Relaxed point defects in CdZnSn2O6 (P-1)

Each is one defect in a periodic cell, named by the atoms that it adds and removes. Nearby atoms may have rearranged, and its site needn't be the most stable one. Unless it was free, the lattice is the bulk crystal's, which may come from another functional.

One O vacancy (Cd8O47Sn16Zn8, charge +2), loosely relaxed in r2SCAN:
79
Lattice="-10.8493 0.0003 -0.0003 -5.3267 -9.4525 -0.0004 4.1386 -3.4335 9.8127" pbc="T T T"
Zn -10.764 -2.496 0.23
Zn -8.6 -8.04 0.699
Zn -5.955 -3.312 0.706
Zn -14.017 -8.043 0.795
O -1.536 -1.565 1.131
O -9.744 -6.323 1.179
O -4.296 -6.336 1.216
O -4.083 -3.237 1.25
O -7.04 -1.646 1.226
O -9.5 -9.659 1.315
O -12.15 -7.968 1.341
O -6.796 -7.929 1.344
O -14.942 -9.683 1.35
O -6.861 -4.904 1.383
O -9.435 -3.153 1.351
Sn -11.317 -9.635 2.241
Sn -8.708 -4.807 2.245
Sn -5.917 -9.529 2.268
Sn -3.451 -4.816 2.314
Sn -3.28 -1.707 2.446
Sn -11.292 -6.592 2.595
Sn -6.078 -6.434 2.552
Sn -8.736 -1.681 2.622
O -2.279 -6.148 3.274
O -10.407 -5.012 3.441
O -2.565 -3.372 3.439
O -7.531 -9.819 3.538
O -7.851 -6.198 3.541
O -5.052 -1.548 3.477
O -12.935 -9.746 3.577
O -10.665 -8.172 3.62
O -5.287 -8.027 3.566
O -4.942 -5.073 3.638
O -8.107 -3.355 3.632
O 0.324 -1.44 3.566
Cd -8.624 -8.098 4.439
Cd -3.247 -7.984 4.405
Cd -0.582 -3.282 4.426
Cd -6.052 -3.262 4.456
Cd -5.994 -9.667 5.418
Cd -8.784 -4.871 5.427
Cd -11.436 -9.607 5.458
Cd -3.356 -4.81 5.494
O -7.156 -7.921 6.242
O -1.738 -7.834 6.223
O -4.238 -6.692 6.248
O -6.71 -4.828 6.235
O -1.306 -4.842 6.216
O -12.355 -11.439 6.303
O -6.97 -11.436 6.332
O -9.401 -9.592 6.3
O -3.965 -9.567 6.251
O -9.695 -6.706 6.274
O -4.493 -3.133 6.342
O 0.923 -3.134 6.28
Sn -6.041 -6.508 7.158
Sn -3.284 -11.201 7.296
Sn -0.622 -6.479 7.276
Sn -8.715 -11.193 7.379
Sn -8.788 -8.064 7.571
Sn -3.346 -8.074 7.56
Sn -0.711 -3.351 7.577
Sn -6.132 -3.345 7.598
O -5.192 -7.942 8.438
O -2.514 -9.683 8.496
O 0.227 -7.982 8.459
O -7.755 -6.504 8.525
O 0.1 -4.974 8.499
O -2.539 -3.282 8.504
O 2.888 -3.261 8.48
O -5.017 -11.267 8.602
O -7.977 -9.64 8.606
O -2.36 -6.546 8.592
O -5.375 -5.027 8.586
O -10.439 -11.3 8.674
Zn -6.088 -9.572 9.011
Zn 1.916 -4.862 9.039
Zn -0.682 -9.599 9.067
Zn -3.471 -4.881 9.107

One Cd vacancy (Cd7O48Sn16Zn8, charge -1, atomic moments summing to 0.9 μB), loosely relaxed in r2SCAN:
79
Lattice="-10.8493 0.0003 -0.0003 -5.3267 -9.4525 -0.0004 4.1386 -3.4335 9.8127" pbc="T T T"
Zn -6.009 -3.316 0.745
Zn -14.064 -8.014 0.792
Zn -8.662 -8.02 0.783
Zn -11.399 -3.301 0.768
O -9.742 -6.333 1.21
O -4.32 -6.339 1.187
O -7.075 -1.618 1.167
O -1.645 -1.609 1.186
O -14.99 -9.639 1.325
O -9.575 -9.647 1.314
O -12.217 -7.923 1.301
O -6.821 -7.92 1.307
O -12.323 -4.92 1.288
O -6.915 -4.922 1.349
O -9.57 -3.197 1.339
O -4.167 -3.201 1.303
Sn -11.397 -9.547 2.23
Sn -5.967 -9.54 2.229
Sn -3.303 -4.812 2.214
Sn -8.735 -4.818 2.258
Sn -11.48 -6.421 2.528
Sn -6.032 -6.408 2.525
Sn -8.79 -1.68 2.535
Sn -3.377 -1.687 2.492
O -12.969 -9.808 3.509
O -7.597 -9.758 3.517
O -5.386 -8.052 3.54
O -10.723 -8.047 3.531
O -7.815 -6.191 3.54
O -2.379 -6.122 3.495
O -10.362 -5.024 3.545
O -4.936 -5.005 3.52
O -2.651 -3.305 3.509
O -5.121 -1.451 3.519
O 0.269 -1.467 3.506
O -8.078 -3.33 3.565
Cd -8.706 -8.046 4.434
Cd -6.015 -3.268 4.426
Cd -0.636 -3.278 4.426
Cd -11.595 -9.52 5.337
Cd -5.86 -9.496 5.342
Cd -3.304 -5.067 5.322
Cd -8.758 -4.871 5.401
O -12.305 -11.438 6.291
O -6.864 -11.379 6.257
O -9.461 -9.568 6.254
O -3.95 -9.641 6.327
O -7.12 -7.861 6.281
O -1.638 -7.808 6.336
O -9.654 -6.695 6.309
O -6.727 -4.851 6.295
O -1.281 -4.83 6.264
O -4.414 -3.195 6.254
O 0.998 -3.138 6.295
O -4.292 -6.678 6.356
Sn -8.666 -11.205 7.235
Sn -3.219 -11.214 7.345
Sn -6.022 -6.479 7.349
Sn -0.566 -6.45 7.344
Sn -3.313 -8.074 7.47
Sn -8.745 -8.09 7.559
Sn -6.045 -3.341 7.559
Sn -0.65 -3.319 7.551
O -2.471 -3.233 8.448
O -7.887 -9.703 8.451
O -2.44 -9.66 8.484
O -5.125 -7.993 8.489
O 0.324 -7.949 8.533
O -5.246 -4.944 8.538
O 0.204 -4.927 8.501
O 2.988 -3.246 8.504
O -10.369 -11.278 8.604
O -4.965 -11.29 8.638
O -7.739 -6.557 8.623
O -2.314 -6.547 8.612
Zn -0.614 -9.582 9.034
Zn -3.384 -4.857 9.021
Zn 2.041 -4.852 9.046
Zn -6.06 -9.593 9.05

One Zn vacancy (Cd8O48Sn16Zn7, charge -1, atomic moments summing to 0.9 μB), loosely relaxed in r2SCAN:
79
Lattice="-10.8493 0.0003 -0.0003 -5.3267 -9.4525 -0.0004 4.1386 -3.4335 9.8127" pbc="T T T"
Zn -6.086 -3.183 0.687
Zn -8.657 -8.038 0.766
Zn -11.428 -3.302 0.79
O -9.759 -6.349 1.182
O -4.43 -6.196 1.226
O -1.635 -1.589 1.197
O -14.95 -9.723 1.322
O -12.253 -8.04 1.29
O -6.826 -7.915 1.32
O -12.375 -4.92 1.287
O -7.122 -1.534 1.261
O -9.565 -9.638 1.363
O -6.959 -4.838 1.371
O -9.619 -3.204 1.394
O -4.234 -3.15 1.368
Sn -5.93 -9.511 2.218
Sn -3.351 -4.798 2.219
Sn -11.375 -9.564 2.32
Sn -8.769 -4.828 2.264
Sn -11.517 -6.431 2.437
Sn -6.042 -6.37 2.491
Sn -3.353 -1.677 2.517
Sn -8.794 -1.705 2.582
O -7.567 -9.738 3.528
O -10.773 -8.009 3.547
O -5.323 -8.025 3.532
O -7.814 -6.187 3.528
O -2.397 -6.17 3.499
O -10.401 -5.066 3.521
O -2.63 -3.317 3.514
O -13.014 -9.77 3.626
O -4.923 -5.031 3.606
O -8.125 -3.343 3.617
O -5.097 -1.425 3.593
O 0.277 -1.416 3.562
Cd -8.713 -8.015 4.393
Cd -3.285 -7.999 4.397
Cd -6.035 -3.286 4.362
Cd -0.606 -3.306 4.42
Cd -6.01 -9.585 5.4
Cd -8.749 -4.873 5.423
Cd -3.33 -4.891 5.42
Cd -11.424 -9.605 5.453
O -12.365 -11.465 6.219
O -9.335 -9.545 6.2
O -1.687 -7.859 6.209
O -4.445 -3.116 6.186
O -6.894 -11.474 6.263
O -3.982 -9.573 6.3
O -7.058 -7.821 6.296
O -9.648 -6.703 6.287
O -4.215 -6.723 6.313
O -6.69 -4.881 6.264
O -1.292 -4.864 6.286
O 0.953 -3.15 6.288
Sn -8.674 -11.184 7.244
Sn -3.258 -11.212 7.298
Sn -0.571 -6.52 7.325
Sn -5.94 -6.453 7.378
Sn -6.084 -3.329 7.492
Sn -8.691 -8.059 7.552
Sn -3.261 -8.091 7.595
Sn -0.681 -3.379 7.6
O -7.842 -9.684 8.425
O -2.38 -9.738 8.446
O 0.348 -8.05 8.445
O 2.952 -3.252 8.449
O -5.085 -7.967 8.529
O 0.215 -4.976 8.496
O -5.209 -4.849 8.513
O -2.511 -3.165 8.509
O -10.347 -11.355 8.55
O -4.977 -11.299 8.619
O -2.184 -6.691 8.588
O -7.701 -6.54 8.634
Zn -6.032 -9.585 9.025
Zn 2.047 -4.852 9.048
Zn -0.525 -9.708 9.127
Zn -4.008 -3.469 9.807

One Sn vacancy (Cd8O48Sn15Zn8, charge -4), loosely relaxed in r2SCAN:
79
Lattice="-10.8493 0.0003 -0.0003 -5.3267 -9.4525 -0.0004 4.1386 -3.4335 9.8127" pbc="T T T"
Zn -11.058 -3.615 0.344
Zn -8.599 -8.001 0.718
Zn -5.94 -3.33 0.656
Zn -14.071 -8.006 0.769
O -9.683 -6.322 1.225
O -4.274 -6.307 1.182
O -7.076 -1.603 1.223
O -1.669 -1.525 1.219
O -14.979 -9.628 1.338
O -9.557 -9.629 1.309
O -12.216 -7.922 1.289
O -12.239 -4.887 1.321
O -4.11 -3.193 1.316
O -6.812 -7.913 1.391
O -6.847 -4.873 1.424
O -9.533 -3.193 1.438
Sn -11.385 -9.543 2.225
Sn -3.232 -4.795 2.218
Sn -5.947 -9.535 2.264
Sn -8.674 -4.811 2.307
Sn -11.431 -6.417 2.502
Sn -5.966 -6.399 2.535
Sn -3.337 -1.666 2.488
Sn -8.772 -1.655 2.552
O -12.989 -9.72 3.537
O -10.664 -8.048 3.46
O -5.25 -8.033 3.529
O -2.36 -6.185 3.471
O -4.874 -4.974 3.507
O -2.619 -3.293 3.545
O -5.112 -1.46 3.509
O 0.28 -1.463 3.514
O -7.587 -9.737 3.576
O -7.729 -6.157 3.576
O -10.306 -5.073 3.582
O -8.085 -3.294 3.626
Cd -8.695 -7.965 4.429
Cd -6.036 -3.303 4.433
Cd -0.562 -3.308 4.401
Cd -3.312 -8.035 4.813
Cd -11.395 -9.631 5.402
Cd -6.075 -9.641 5.426
Cd -3.326 -4.828 5.389
Cd -8.793 -4.861 5.553
O -1.51 -7.868 6.047
O -4.096 -9.67 6.146
O -4.3 -6.558 6.146
O -9.343 -9.595 6.243
O -7.137 -7.852 6.245
O -1.279 -4.843 6.205
O -6.961 -11.491 6.278
O -12.339 -11.446 6.267
O -9.703 -6.731 6.265
O -6.72 -4.852 6.259
O -4.49 -3.11 6.278
O 0.958 -3.095 6.28
Sn -8.696 -11.217 7.333
Sn -3.27 -11.04 7.299
Sn -0.725 -6.567 7.286
Sn -5.899 -6.523 7.26
Sn -8.761 -8.051 7.548
Sn -6.141 -3.354 7.579
Sn -0.656 -3.39 7.55
O 0.209 -4.991 8.418
O 2.886 -3.264 8.441
O -7.925 -9.69 8.485
O 0.278 -8.019 8.473
O -7.868 -6.466 8.53
O -5.265 -4.941 8.508
O -2.484 -3.261 8.482
O -10.407 -11.3 8.622
O -5.049 -11.303 8.624
O -2.211 -6.395 8.649
O -2.524 -9.853 8.667
O -5.599 -7.81 8.769
Zn -6.018 -9.621 8.969
Zn -0.747 -9.574 9.004
Zn -3.405 -4.928 8.995
Zn 1.991 -4.851 9.105

One Sn vacancy (Cd8O48Sn15Zn8, charge -3, atomic moments summing to 0.8 μB), loosely relaxed in r2SCAN:
79
Lattice="-10.8493 0.0003 -0.0003 -5.3267 -9.4525 -0.0004 4.1386 -3.4335 9.8127" pbc="T T T"
Zn -11.067 -3.617 0.341
Zn -5.941 -3.312 0.681
Zn -14.068 -8.014 0.776
Zn -8.63 -8.021 0.755
O -9.688 -6.33 1.219
O -4.282 -6.307 1.175
O -7.086 -1.599 1.231
O -1.674 -1.511 1.214
O -14.986 -9.63 1.336
O -9.575 -9.636 1.315
O -12.217 -7.923 1.289
O -6.798 -7.886 1.333
O -12.247 -4.889 1.32
O -4.111 -3.191 1.322
O -6.854 -4.885 1.398
O -9.552 -3.187 1.443
Sn -11.398 -9.542 2.236
Sn -3.233 -4.791 2.226
Sn -5.953 -9.526 2.254
Sn -8.682 -4.807 2.295
Sn -11.439 -6.416 2.5
Sn -5.975 -6.393 2.541
Sn -3.34 -1.664 2.493
Sn -8.784 -1.655 2.557
O -10.686 -8.045 3.478
O -5.26 -8.031 3.522
O -2.368 -6.193 3.477
O -4.879 -4.976 3.504
O -5.118 -1.457 3.516
O 0.279 -1.436 3.542
O -13.007 -9.716 3.552
O -7.59 -9.721 3.562
O -7.743 -6.161 3.564
O -10.31 -5.074 3.573
O -8.084 -3.297 3.62
O -2.629 -3.289 3.551
Cd -8.703 -7.972 4.426
Cd -6.036 -3.305 4.425
Cd -0.574 -3.31 4.377
Cd -3.296 -8.026 4.794
Cd -11.378 -9.636 5.384
Cd -6.052 -9.62 5.419
Cd -3.34 -4.834 5.395
Cd -8.785 -4.901 5.509
O -1.536 -7.927 6.137
O -4.295 -6.579 6.143
O -9.342 -9.589 6.248
O -4.066 -9.649 6.229
O -7.131 -7.846 6.237
O -1.29 -4.852 6.207
O 0.943 -3.143 6.249
O -6.937 -11.473 6.28
O -12.343 -11.436 6.284
O -9.719 -6.741 6.266
O -6.726 -4.846 6.263
O -4.488 -3.096 6.276
Sn -3.304 -11.148 7.234
Sn -8.683 -11.21 7.324
Sn -0.721 -6.554 7.298
Sn -5.89 -6.522 7.259
Sn -8.746 -8.043 7.542
Sn -0.669 -3.395 7.546
Sn -6.121 -3.364 7.572
O 0.215 -4.978 8.421
O -7.925 -9.687 8.486
O 0.294 -8.002 8.484
O -7.859 -6.45 8.521
O -5.255 -4.94 8.506
O -2.49 -3.256 8.479
O 2.898 -3.21 8.459
O -10.419 -11.287 8.622
O -5.007 -11.306 8.618
O -2.469 -9.85 8.616
O -2.208 -6.409 8.663
O -5.597 -7.817 8.767
Zn -6.022 -9.63 8.975
Zn -0.658 -9.559 9.021
Zn -3.396 -4.931 9.004
Zn 1.996 -4.838 9.106

One interstitial O atom (Cd8O49Sn16Zn8, charge -2), loosely relaxed in r2SCAN:
81
Lattice="-10.8493 0.0003 -0.0003 -5.3267 -9.4525 -0.0004 4.1386 -3.4335 9.8127" pbc="T T T"
Zn -11.256 -3.586 0.623
Zn -8.624 -8.122 0.767
Zn -14.082 -7.996 0.779
O -10.278 -5.384 0.796
Zn -6.068 -3.296 0.796
O -4.359 -6.34 1.209
O -7.068 -1.571 1.204
O -1.663 -1.628 1.209
O -9.638 -9.729 1.284
O -14.992 -9.611 1.33
O -12.226 -7.927 1.279
O -6.747 -7.94 1.279
O -12.561 -4.885 1.28
O -6.948 -4.95 1.31
O -9.509 -3.087 1.324
O -4.248 -3.201 1.37
Sn -5.974 -9.557 2.222
O -9.318 -7.023 2.159
Sn -8.794 -4.895 2.2
Sn -11.408 -9.515 2.289
Sn -3.374 -4.802 2.285
Sn -11.396 -6.375 2.377
Sn -6.071 -6.42 2.533
Sn -8.815 -1.68 2.529
Sn -3.398 -1.682 2.497
O -7.63 -9.713 3.506
O -5.311 -8.052 3.542
O -2.336 -6.139 3.506
O -10.398 -4.98 3.55
O -8.116 -3.316 3.547
O -5.159 -1.455 3.549
O -13.068 -9.782 3.551
O -4.935 -5.048 3.572
O -2.719 -3.28 3.597
O 0.258 -1.416 3.553
O -11.03 -8.083 3.712
O -7.623 -5.969 3.734
Cd -8.806 -7.876 4.201
Cd -3.218 -7.963 4.334
Cd -6.082 -3.311 4.375
Cd -0.641 -3.265 4.359
Cd -6.006 -9.547 5.347
Cd -11.425 -9.582 5.408
Cd -8.769 -4.809 5.372
Cd -3.3 -4.827 5.385
O -9.365 -9.562 6.205
O -7.099 -7.81 6.196
O -9.659 -6.674 6.241
O -4.204 -6.666 6.193
O -12.314 -11.411 6.288
O -6.87 -11.415 6.261
O -3.944 -9.561 6.25
O -1.667 -7.811 6.272
O -6.715 -4.781 6.268
O -1.268 -4.822 6.269
O -4.446 -3.103 6.258
O 0.989 -3.083 6.279
Sn -5.98 -6.432 7.211
Sn -8.657 -11.18 7.256
Sn -3.221 -11.172 7.305
Sn -0.55 -6.449 7.303
Sn -8.715 -8.051 7.47
Sn -3.28 -8.027 7.505
Sn -6.057 -3.314 7.571
Sn -0.628 -3.326 7.555
O -5.095 -7.914 8.335
O -7.869 -9.666 8.384
O 0.327 -7.96 8.438
O -5.187 -4.938 8.439
O -2.456 -3.226 8.442
O -2.439 -9.642 8.456
O 0.256 -4.932 8.459
O 2.964 -3.234 8.479
O -4.95 -11.258 8.636
O -10.378 -11.244 8.604
O -7.693 -6.55 8.55
O -2.288 -6.52 8.608
Zn -6.003 -9.569 8.887
Zn -0.619 -9.54 9.074
Zn 2.088 -4.89 9.085
Zn -3.383 -4.823 9.079

One interstitial O atom (Cd8O49Sn16Zn8, charge -1, atomic moments summing to 0.9 μB), loosely relaxed in r2SCAN:
81
Lattice="-10.8493 0.0003 -0.0003 -5.3267 -9.4525 -0.0004 4.1386 -3.4335 9.8127" pbc="T T T"
Zn -8.566 -8.179 0.689
Zn -11.297 -3.494 0.679
Zn -14.068 -7.992 0.764
O -10.212 -5.492 0.832
Zn -6.041 -3.289 0.777
O -4.342 -6.328 1.204
O -7.072 -1.574 1.201
O -1.647 -1.625 1.206
O -9.612 -9.721 1.284
O -14.976 -9.608 1.334
O -12.219 -7.911 1.3
O -6.738 -7.94 1.274
O -12.493 -4.867 1.332
O -6.942 -4.93 1.321
O -4.219 -3.197 1.352
O -9.541 -3.105 1.351
O -9.343 -6.964 1.98
Sn -5.959 -9.552 2.226
Sn -8.759 -4.833 2.242
Sn -11.394 -9.516 2.268
Sn -3.365 -4.796 2.28
Sn -11.445 -6.374 2.444
Sn -6.06 -6.414 2.519
Sn -8.8 -1.662 2.53
Sn -3.385 -1.685 2.5
O -13.039 -9.754 3.548
O -7.625 -9.705 3.498
O -5.325 -8.042 3.542
O -2.368 -6.151 3.522
O -5.149 -1.442 3.536
O -10.377 -5.003 3.553
O -4.947 -5.036 3.561
O -8.1 -3.298 3.557
O -2.708 -3.284 3.594
O 0.271 -1.415 3.552
O -10.925 -8.062 3.67
O -7.682 -6.032 3.686
Cd -8.772 -7.904 4.252
Cd -3.257 -7.978 4.364
Cd -6.058 -3.287 4.394
Cd -0.631 -3.268 4.365
Cd -11.427 -9.573 5.4
Cd -6.018 -9.555 5.354
Cd -8.768 -4.821 5.401
Cd -3.315 -4.832 5.393
O -9.372 -9.56 6.211
O -3.958 -9.553 6.246
O -7.111 -7.815 6.212
O -9.663 -6.68 6.25
O -4.217 -6.672 6.211
O -12.314 -11.411 6.281
O -6.885 -11.413 6.262
O -1.678 -7.817 6.265
O -6.719 -4.793 6.265
O -1.275 -4.827 6.253
O -4.456 -3.108 6.261
O 0.975 -3.084 6.258
Sn -5.99 -6.44 7.227
Sn -8.668 -11.181 7.261
Sn -3.229 -11.172 7.279
Sn -0.563 -6.452 7.298
Sn -8.728 -8.054 7.491
Sn -3.292 -8.033 7.517
Sn -0.642 -3.332 7.541
Sn -6.07 -3.318 7.573
O -7.888 -9.669 8.41
O 0.311 -7.958 8.445
O -5.11 -7.919 8.366
O -2.464 -3.227 8.446
O -2.454 -9.652 8.457
O -5.208 -4.941 8.453
O 0.244 -4.932 8.454
O 2.943 -3.234 8.467
O -4.959 -11.26 8.611
O -10.387 -11.248 8.605
O -7.699 -6.561 8.581
O -2.297 -6.522 8.605
Zn -6.017 -9.582 8.846
Zn -0.629 -9.548 9.061
Zn 2.074 -4.889 9.076
Zn -3.393 -4.825 9.066

One interstitial Sn atom (Cd8O48Sn17Zn8, charge +4), loosely relaxed in r2SCAN:
81
Lattice="-10.8493 0.0003 -0.0003 -5.3267 -9.4525 -0.0004 4.1386 -3.4335 9.8127" pbc="T T T"
Zn -14.136 -8.109 0.728
Zn -8.62 -8.067 0.685
Zn -11.415 -3.275 0.684
Zn -6.099 -3.329 0.926
O -9.705 -6.301 1.093
O -12.255 -8.065 1.204
O -12.469 -4.882 1.183
O -7.1 -1.625 1.245
O -1.66 -1.633 1.203
O -15.012 -9.69 1.338
O -6.834 -7.945 1.337
O -4.296 -6.39 1.256
O -4.226 -3.194 1.337
O -9.58 -9.576 1.429
O -6.952 -4.978 1.358
O -9.664 -3.247 1.434
Sn -11.505 -6.417 2.011
Sn -5.981 -9.561 2.242
Sn -3.363 -4.811 2.235
Sn -11.404 -9.573 2.287
Sn -8.755 -4.838 2.281
Sn -6.082 -6.437 2.534
Sn -8.802 -1.697 2.544
Sn -3.385 -1.706 2.501
O -10.561 -5.132 3.533
O -2.675 -3.385 3.546
O -7.554 -9.881 3.564
O -12.989 -9.74 3.578
O -5.438 -8.054 3.584
O -10.754 -7.859 3.55
O -2.185 -6.292 3.553
O -7.883 -6.178 3.579
O -4.906 -5.096 3.562
O -8.114 -3.35 3.573
O -5.127 -1.425 3.573
O 0.344 -1.36 3.588
Cd -8.569 -8.137 4.332
Cd -3.423 -8.095 4.321
Cd -0.62 -3.131 4.311
Cd -6.022 -3.308 4.355
Sn -11.422 -6.444 4.899
Cd -5.972 -9.584 5.442
Cd -11.382 -9.761 5.481
Cd -8.575 -4.792 5.472
Cd -3.425 -4.757 5.457
O -12.341 -11.532 6.208
O -6.87 -11.468 6.216
O -9.326 -9.505 6.244
O -3.88 -9.54 6.223
O -7.092 -7.797 6.23
O -4.115 -6.713 6.216
O -9.813 -6.597 6.249
O -6.559 -4.839 6.209
O 0.992 -3.151 6.22
O -4.441 -3.014 6.229
O -1.432 -7.757 6.269
O -1.242 -5.034 6.254
Sn -8.611 -11.184 7.288
Sn -3.196 -11.195 7.253
Sn -5.918 -6.456 7.26
Sn -3.241 -8.052 7.515
Sn -0.595 -3.315 7.508
Sn -8.639 -8.077 7.554
Sn -6.015 -3.332 7.552
Sn -0.493 -6.472 7.798
O -2.333 -9.644 8.363
O -5.046 -7.915 8.436
O -2.418 -3.312 8.368
O -7.775 -9.694 8.452
O -7.702 -6.502 8.537
O -5.164 -4.948 8.457
O 3.018 -3.198 8.458
O -10.335 -11.26 8.59
O -4.9 -11.262 8.552
O 0.472 -8.01 8.616
O 0.259 -4.821 8.597
O -2.296 -6.589 8.71
Zn -5.906 -9.558 8.881
Zn -0.579 -9.619 9.107
Zn -3.378 -4.823 9.109
Zn 2.143 -4.779 9.066

One interstitial Sn atom (Cd8O48Sn17Zn8, charge +2), loosely relaxed in r2SCAN:
81
Lattice="-10.8493 0.0003 -0.0003 -5.3267 -9.4525 -0.0004 4.1386 -3.4335 9.8127" pbc="T T T"
Zn -13.997 -8.079 0.676
Zn -8.661 -8.097 0.694
Zn -5.898 -3.273 0.7
Zn -11.454 -3.32 0.89
O -4.217 -6.315 1.04
O -6.79 -8.045 1.121
O -6.971 -4.866 1.118
O -9.701 -6.392 1.208
O -7.026 -1.634 1.21
O -1.625 -1.627 1.223
O -9.525 -9.687 1.33
O -14.933 -9.641 1.347
O -12.187 -7.958 1.289
O -12.315 -4.966 1.347
O -9.596 -3.218 1.336
O -4.102 -3.198 1.33
Sn -6.034 -6.41 2.016
Sn -11.341 -9.562 2.214
Sn -5.926 -9.555 2.205
Sn -8.71 -4.835 2.204
Sn -3.288 -4.83 2.225
Sn -11.426 -6.439 2.485
Sn -8.769 -1.725 2.478
Sn -3.32 -1.694 2.538
O -5.236 -7.922 3.319
O -7.673 -6.266 3.369
O -5.027 -5.064 3.36
O -12.984 -9.786 3.537
O -7.517 -9.732 3.546
O -2.39 -6.24 3.518
O -10.287 -5.09 3.537
O -8.038 -3.365 3.524
O 0.332 -1.426 3.533
O -10.796 -8.065 3.561
O -2.646 -3.362 3.564
O -5.076 -1.406 3.552
Cd -8.752 -8.04 4.316
Cd -0.552 -3.317 4.342
Cd -5.984 -3.225 4.337
Sn -3.165 -8.116 4.39
Cd -5.927 -6.473 4.888
Cd -5.97 -9.73 5.436
Cd -11.324 -9.636 5.438
Cd -8.764 -4.807 5.42
Cd -3.185 -4.841 5.46
O -12.284 -11.484 6.224
O -6.891 -11.532 6.211
O -9.26 -9.584 6.202
O -1.652 -7.866 6.233
O -9.526 -6.746 6.205
O -1.142 -4.879 6.18
O -4.431 -3.176 6.22
O 1.012 -3.072 6.213
O -3.922 -9.545 6.302
O -6.88 -7.865 6.407
O -6.701 -4.99 6.383
O -4.237 -6.592 6.492
Sn -0.471 -6.493 7.242
Sn -8.615 -11.239 7.255
Sn -3.184 -11.213 7.297
Sn -8.636 -8.095 7.524
Sn -6.034 -3.368 7.532
Sn -0.582 -3.37 7.522
Sn -3.23 -8.08 7.634
Sn -5.924 -6.492 7.745
O -7.836 -9.723 8.447
O 0.393 -7.961 8.408
O 0.279 -4.976 8.428
O -2.403 -3.271 8.426
O 2.994 -3.286 8.422
O -10.321 -11.304 8.539
O -2.338 -9.715 8.451
O -4.936 -11.296 8.568
O -2.206 -6.527 8.566
O -5.185 -4.856 8.649
O -4.988 -8.035 8.672
O -7.724 -6.606 8.723
Zn -0.473 -9.601 8.876
Zn -6.037 -9.645 9.07
Zn 2.062 -4.851 9.08
Zn -3.302 -4.842 9.061

One interstitial Sn atom (Cd8O48Sn17Zn8, charge +3, atomic moments summing to 0.8 μB), loosely relaxed in r2SCAN:
81
Lattice="-10.8493 0.0003 -0.0003 -5.3267 -9.4525 -0.0004 4.1386 -3.4335 9.8127" pbc="T T T"
Zn -14.01 -8.088 0.696
Zn -8.622 -8.083 0.694
Zn -5.897 -3.264 0.697
Zn -11.462 -3.331 0.903
O -4.214 -6.323 1.047
O -6.98 -4.86 1.085
O -6.736 -8.058 1.192
O -9.712 -6.396 1.204
O -7.028 -1.621 1.244
O -1.62 -1.625 1.245
O -14.941 -9.665 1.335
O -9.519 -9.657 1.344
O -12.204 -7.947 1.313
O -9.597 -3.211 1.333
O -4.105 -3.206 1.342
O -12.329 -4.969 1.436
Sn -6.024 -6.382 2.006
Sn -11.349 -9.539 2.228
Sn -8.723 -4.834 2.192
Sn -5.892 -9.576 2.259
Sn -3.31 -4.843 2.263
Sn -11.436 -6.457 2.524
Sn -8.769 -1.714 2.502
Sn -3.325 -1.689 2.537
O -7.681 -6.307 3.306
O -5.057 -5.077 3.356
O -5.049 -8 3.502
O -10.288 -5.099 3.548
O -8.035 -3.37 3.52
O -5.097 -1.395 3.545
O -13.064 -9.674 3.581
O -7.503 -9.731 3.561
O -10.799 -8.069 3.589
O -2.46 -6.357 3.587
O -2.682 -3.376 3.593
O 0.339 -1.457 3.561
Cd -8.759 -8.056 4.318
Cd -0.574 -3.327 4.338
Cd -5.979 -3.222 4.334
Sn -3.18 -8.091 4.514
Cd -6.055 -6.461 4.853
Cd -11.295 -9.649 5.44
Cd -8.781 -4.785 5.429
Cd -5.998 -9.742 5.455
Cd -3.204 -4.798 5.494
O -3.851 -9.459 6.128
O -1.693 -7.856 6.124
O -12.276 -11.485 6.208
O -6.899 -11.535 6.226
O -9.246 -9.582 6.21
O -9.522 -6.741 6.191
O -4.182 -6.732 6.238
O -1.149 -4.86 6.174
O -4.439 -3.15 6.225
O 1.001 -3.039 6.194
O -6.89 -7.874 6.406
O -6.706 -4.994 6.391
Sn -3.172 -11.208 7.246
Sn -0.471 -6.471 7.201
Sn -8.612 -11.231 7.28
Sn -8.651 -8.089 7.53
Sn -6.028 -3.368 7.537
Sn -0.571 -3.353 7.532
Sn -3.211 -8.069 7.626
Sn -5.935 -6.512 7.697
O -2.345 -9.717 8.402
O 0.339 -7.969 8.354
O 0.297 -4.97 8.407
O 2.995 -3.276 8.411
O -4.896 -11.255 8.546
O -7.845 -9.704 8.469
O -2.199 -6.519 8.53
O -2.382 -3.253 8.455
O -10.324 -11.314 8.558
O -4.975 -8.036 8.609
O -5.112 -4.905 8.557
O -7.718 -6.613 8.732
Zn -0.476 -9.616 8.875
Zn -6.042 -9.64 9.079
Zn -3.268 -4.826 9.083
Zn 2.077 -4.848 9.099
